Relaxed surfaces of PdAu5Cd (Cm)

Miller indices refer to the conventional cell with roughly a = 9.1 Å, b = 4.1 Å, c = 6.5 Å, beta = 98.8°. A slab's termination, or an adsorbate's site, needn't be the most stable one. Unless it was free, the lattice is the bulk crystal's, which may come from another functional.

A (112) slab (15 Au, 3 Cd and 3 Pd atoms), relaxed in RPBE with the first 7 atoms held:
21
Lattice="5.1099 0 0 -2.5503 10.4171 0 0 0 19.2753" pbc="T T F"
Au 4.288 1.507 9.643
Pd 1.732 2.984 9.628
Au -0.806 4.467 9.633
Au 1.765 5.932 9.616
Au -0.81 7.427 9.609
Au 1.746 8.94 9.64
Cd 1.717 0.047 9.666
Au -1.632 8.934 7.144
Au 0.9 1.487 7.194
Cd 3.424 3.032 7.153
Au 0.899 4.506 7.201
Au 0.922 7.438 7.187
Au 0.913 10.403 7.16
Pd 3.471 5.969 7.329
Pd 5.104 0.008 11.944
Au 0.042 2.973 12.045
Au 2.585 4.444 12.044
Au 2.551 1.493 12.085
Au 0.031 5.952 12.075
Au 0.007 8.975 12.095
Cd 2.588 7.481 12.236

A (112) slab with H added as an adsorbate (15 Au, 3 Cd, 1 H and 3 Pd atoms), relaxed in RPBE with the first 14 atoms held:
22
Lattice="5.1099 0 0 -2.5503 10.4171 0 0 0 19.2753" pbc="T T F"
Cd 2.588 7.481 5.79
Au 2.551 1.493 5.94
Au 0.007 8.975 5.931
Au 0.042 2.973 5.981
Au 2.585 4.444 5.981
Au 0.031 5.952 5.95
Pd 5.104 0.008 6.081
Cd 1.717 0.047 8.359
Au 4.288 1.507 8.382
Pd 1.732 2.984 8.397
Au -0.806 4.467 8.392
Au 1.765 5.932 8.41
Au -0.81 7.427 8.416
Au 1.746 8.94 8.385
Pd 3.493 5.965 10.724
Au 0.888 1.486 10.843
Au 0.897 4.421 10.834
Cd 3.413 2.994 10.869
Au 0.925 7.507 10.891
Au -1.669 8.966 10.88
Au 0.89 10.406 10.877
H 0.01 5.975 11.536

A (112) slab with H added as an adsorbate (15 Au, 3 Cd, 1 H and 3 Pd atoms), relaxed in RPBE with the first 14 atoms held:
22
Lattice="5.1099 0 0 -2.5503 10.4171 0 0 0 19.2753" pbc="T T F"
Au 0.9 1.487 5.944
Cd 3.424 3.032 5.903
Au 0.922 7.438 5.937
Au -1.632 8.934 5.894
Au 0.913 10.403 5.91
Au 0.899 4.506 5.951
Pd 3.471 5.969 6.079
Cd 1.717 0.047 8.416
Au 4.288 1.507 8.393
Pd 1.732 2.984 8.378
Au -0.806 4.467 8.383
Au 1.765 5.932 8.366
Au -0.81 7.427 8.359
Au 1.746 8.94 8.39
Pd 0.09 0.014 10.739
Au 0.029 3.014 10.785
Au 2.586 4.452 10.793
Au 0.052 5.964 10.838
Au 2.594 1.542 10.875
Au 0.038 8.899 10.888
Cd 2.599 7.45 10.993
H 1.691 0.036 11.599

A (112) slab with H added as an adsorbate (15 Au, 3 Cd, 1 H and 3 Pd atoms), relaxed in RPBE with the first 14 atoms held:
22
Lattice="5.1099 0 0 -2.5503 10.4171 0 0 0 19.2753" pbc="T T F"
Au 0.9 1.487 5.944
Cd 3.424 3.032 5.903
Au 0.922 7.438 5.937
Au -1.632 8.934 5.894
Au 0.913 10.403 5.91
Au 0.899 4.506 5.951
Pd 3.471 5.969 6.079
Cd 1.717 0.047 8.416
Au 4.288 1.507 8.393
Pd 1.732 2.984 8.378
Au -0.806 4.467 8.383
Au 1.765 5.932 8.366
Au -0.81 7.427 8.359
Au 1.746 8.94 8.39
Pd 5.062 0.008 10.752
Au 0.058 3.014 10.781
Au 2.597 4.455 10.795
Au 0.036 5.949 10.848
Au 2.518 1.548 10.855
Au -0.002 8.864 10.871
Cd 2.595 7.441 10.997
H 3.371 0.022 11.52

A (112) slab with H added as an adsorbate (15 Au, 3 Cd, 1 H and 3 Pd atoms), relaxed in RPBE with the first 14 atoms held:
22
Lattice="5.1099 0 0 -2.5503 10.4171 0 0 0 19.2753" pbc="T T F"
Cd 2.588 7.481 5.79
Au 2.551 1.493 5.94
Au 0.007 8.975 5.931
Au 0.042 2.973 5.981
Au 2.585 4.444 5.981
Au 0.031 5.952 5.95
Pd 5.104 0.008 6.081
Cd 1.717 0.047 8.359
Au 4.288 1.507 8.382
Pd 1.732 2.984 8.397
Au -0.806 4.467 8.392
Au 1.765 5.932 8.41
Au -0.81 7.427 8.416
Au 1.746 8.94 8.385
Au 0.898 1.482 10.839
Au 0.898 4.498 10.837
Pd 3.488 5.945 10.767
Cd 3.42 3.024 10.876
Au 0.921 7.435 10.858
Au -1.639 8.94 10.884
Au 0.903 10.398 10.861
H 3.549 5.852 12.324
